Relaxed surfaces of W2Se2STe (P3m1)

Miller indices refer to the conventional cell with roughly a = 3.3 Å, c = 13.3 Å. A slab's termination, or an adsorbate's site, needn't be the most stable one. Unless it was free, the lattice is the bulk crystal's, which may come from another functional.

A (0001) slab (1 S, 2 Se, 1 Te and 2 W atoms), relaxed in r2SCAN+rVV10 with the first 2 atoms held:
6
Lattice="3.3225 0 0 -1.6612 2.8773 0 0 0 24.5867" pbc="T T F"
Se 1.661 0.959 10.685
S 0 1.918 13.825
Se 1.661 0.959 7.372
W 0 1.918 9.028
W 1.661 0.959 15.31
Te 0 1.918 17.213

A (11-20) slab (8 S, 16 Se, 8 Te and 16 W atoms), relaxed in r2SCAN+rVV10:
48
Lattice="5.7547 0 0 0 13.2346 0 0 0 26.3687" pbc="T T F"
Se 3.203 11.023 6.544
Te 1.902 7.787 6.809
Se 4.072 1.301 7.191
S 1.923 4.565 7.502
W 3.595 5.983 7.934
W 2.772 12.648 8.084
Se 1.236 1.523 8.741
Te 4.813 8.262 8.679
W 0.84 6.263 8.88
Se 0.74 11.637 9.161
W 4.847 0.328 9.257
S 4.922 4.638 9.289
Te 1.908 8.244 10.47
Se 3.697 11.679 10.553
W 3.957 6.444 10.666
W 1.872 0.152 10.785
Se 3.772 1.925 10.791
S 1.933 5.07 10.756
W 4.722 0.166 12.335
Te 4.781 8.46 12.293
Se 0.893 1.834 12.365
S 4.826 5.037 12.417
W 0.942 6.549 12.387
Se 0.877 11.724 12.405
W 1.845 0.166 14.034
Se 3.77 1.834 14.004
S 1.948 5.037 13.952
W 3.819 6.549 13.981
Se 3.754 11.724 13.964
Te 1.903 8.46 14.076
W 4.75 0.152 15.584
Se 0.895 1.925 15.578
S 4.81 5.07 15.613
W 1.08 6.444 15.703
Se 0.82 11.679 15.816
Te 4.785 8.244 15.898
W 1.969 0.328 17.111
S 2.044 4.638 17.079
Se 3.617 11.637 17.208
W 3.717 6.263 17.488
Se 4.113 1.523 17.628
Te 1.936 8.262 17.689
W 5.649 12.648 18.285
W 0.717 5.983 18.435
S 4.8 4.565 18.866
Se 1.194 1.301 19.177
Te 4.779 7.787 19.56
Se 0.325 11.023 19.824

A (0001) slab (1 S, 2 Se, 1 Te and 2 W atoms), relaxed in r2SCAN+rVV10 with the first 2 atoms held:
6
Lattice="3.3225 0 0 -1.6612 2.8773 0 0 0 24.8346" pbc="T T F"
Te 0 1.918 10.761
Se 1.661 0.959 14.149
S 0 1.918 7.371
W 1.661 0.959 8.855
W 0 1.918 15.808
Se 1.661 0.959 17.464

A (01-13) slab (10 S, 20 Se, 10 Te and 20 W atoms), relaxed in r2SCAN+rVV10 with the first 22 atoms held:
60
Lattice="6.6449 0 0 -1.6612 15.8008 0 0 0 26.7901" pbc="T T F"
Se 0 13.888 12.19
Se 3.322 13.888 12.19
S 0 6.114 12.68
S 3.322 6.114 12.68
W 1.661 7.88 12.673
W 4.984 7.88 12.673
Se 0 2.436 12.789
Se 3.322 2.436 12.789
W 1.661 0.522 12.892
W 4.984 0.522 12.892
Te 1.661 10.526 13.238
Te 4.984 10.526 13.238
Se 1.661 15.46 14.6
Se 4.984 15.46 14.6
S 1.661 7.686 15.09
S 4.984 7.686 15.09
W 0 9.452 15.083
W 3.322 9.452 15.083
Se 1.661 4.008 15.199
Se 4.984 4.008 15.199
W 0 2.094 15.302
W 3.322 2.094 15.302
Se 4.984 12.125 6.554
S 0.003 2.9 7.153
S 3.325 3.489 7.48
Se 1.661 14.953 7.875
Se 4.984 15.292 8.003
Te 1.657 6.948 8.17
Te 4.992 6.947 8.17
W -0.246 13.269 8.23
W 3.568 13.269 8.23
W 1.336 4.37 8.334
W 5.315 4.369 8.335
Se 1.661 12.264 9.623
Se 4.983 12.256 9.989
W 0.001 6.216 10.287
W 3.324 6.193 10.269
Se 1.687 0.845 10.386
Se 4.958 0.845 10.386
W 1.661 14.718 10.462
W 4.984 14.737 10.465
S 1.654 4.438 10.591
S 4.994 4.437 10.592
Te 3.322 8.846 10.734
Te 0 8.872 10.738
Te 0 12.076 15.939
Te 3.322 12.131 15.907
Se 1.65 1.192 17.015
Se 4.995 1.192 17.015
W 1.73 10.638 17.442
W 4.915 10.639 17.443
S 3.323 8.907 17.473
S -0.001 8.978 17.484
W 1.706 3.6 17.646
W 4.939 3.6 17.646
Se 3.322 5.497 17.581
Se 0 4.668 19.01
Se 3.322 2.772 19.365
Te 1.874 11.763 19.755
Te 4.766 11.772 19.751

A (01-13) slab (10 S, 20 Se, 10 Te and 20 W atoms), relaxed in r2SCAN+rVV10 with the first 22 atoms held:
60
Lattice="6.6449 0 0 -1.6612 15.8008 0 0 0 26.7901" pbc="T T F"
Se 0 13.888 12.19
Se 3.322 13.888 12.19
S 0 6.114 12.68
S 3.322 6.114 12.68
W 1.661 7.88 12.673
W 4.984 7.88 12.673
Se 0 2.436 12.789
Se 3.322 2.436 12.789
W 1.661 0.522 12.892
W 4.984 0.522 12.892
Te 1.661 10.526 13.238
Te 4.984 10.526 13.238
Se 1.661 15.46 14.6
Se 4.984 15.46 14.6
S 1.661 7.686 15.09
S 4.984 7.686 15.09
W 0 9.452 15.083
W 3.322 9.452 15.083
Se 1.661 4.008 15.199
Se 4.984 4.008 15.199
W 0 2.094 15.302
W 3.322 2.094 15.302
Se 4.984 12.096 6.587
S 3.323 3.803 7.124
S 0 2.83 7.358
Se 1.661 14.927 7.869
Se 4.984 15.27 7.992
Te 1.649 7.012 8.178
Te 4.997 7.013 8.177
W 1.368 4.429 8.312
W 5.277 4.43 8.312
W -0.247 13.25 8.252
W 3.569 13.25 8.252
Se 1.661 12.242 9.639
Se 4.983 12.235 10.01
W 0 6.227 10.283
W 3.324 6.214 10.261
Se 1.689 0.834 10.382
Se 4.956 0.834 10.382
W 1.661 14.708 10.462
W 4.984 14.724 10.459
S 1.664 4.447 10.563
S 4.982 4.447 10.563
Te 0 8.882 10.748
Te 3.322 8.861 10.743
Te 0.001 12.078 15.938
Te 3.323 12.134 15.904
Se 1.65 1.2 17.018
Se 4.995 1.2 17.018
W 1.732 10.642 17.442
W 4.914 10.641 17.441
S 3.322 8.908 17.472
S 0.001 8.981 17.485
W 1.702 3.611 17.65
W 4.943 3.611 17.65
Se 3.322 5.507 17.582
Se 0 4.721 18.985
Se 3.323 2.792 19.368
Te 1.877 11.768 19.753
Te 4.77 11.771 19.75

A (10-13) slab (10 S, 20 Se, 10 Te and 20 W atoms), relaxed in r2SCAN+rVV10 with the first 22 atoms held:
60
Lattice="6.6449 0 0 1.6612 15.8008 0 0 0 26.7901" pbc="T T F"
W 1.661 2.64 11.394
W 4.984 2.64 11.394
Te 3.322 4.763 11.633
Te 6.645 4.763 11.633
Se 3.322 8.648 11.877
Se 6.645 8.648 11.877
W 1.661 10.559 11.978
W 4.984 10.559 11.978
S 1.661 0.35 12.19
S 4.984 0.35 12.19
Se 3.322 11.425 13.688
Se 6.645 11.425 13.688
W 3.322 1.068 13.804
W 6.645 1.068 13.804
Te 1.661 3.191 14.043
Te 4.984 3.191 14.043
Se 1.661 7.076 14.287
Se 4.984 7.076 14.287
W 3.322 8.987 14.388
W 6.645 8.987 14.388
S 1.661 14.579 14.6
S 4.984 14.579 14.6
Te 4.983 5.009 7.282
S 1.661 3.299 7.54
Se 3.384 13.386 7.861
Se 6.574 13.386 7.864
W 3.288 4.032 9.039
W 6.679 4.032 9.039
Te 1.661 6.261 9.021
Se 4.983 10.11 9.397
Se 1.661 10.308 9.404
W 3.486 12.071 9.71
W 6.48 12.07 9.713
S 3.332 1.813 9.832
S 6.635 1.813 9.832
Se 1.662 13.026 11.217
Se 4.981 13.101 11.39
Se 1.66 9.821 16.108
Se 4.985 9.859 16.094
W 3.322 15.183 16.243
W 6.645 15.206 16.273
Te 3.294 1.521 16.517
Te 6.673 1.521 16.517
S 6.647 12.835 16.512
Se 3.345 5.434 16.646
Se 6.621 5.433 16.644
W 1.66 7.384 16.802
W 4.985 7.428 16.775
S 3.321 12.823 16.918
W 5.258 13.495 18.289
W 8.033 13.495 18.291
Se 3.319 8.294 18.562
Se 6.647 8.291 18.565
W 3.634 5.944 18.988
W 6.333 5.941 18.986
Te 6.645 15.67 18.964
Te 3.323 15.264 19.06
S 6.644 12.287 19.733
Se 1.661 4.646 19.828
Se 4.983 5.116 20.845
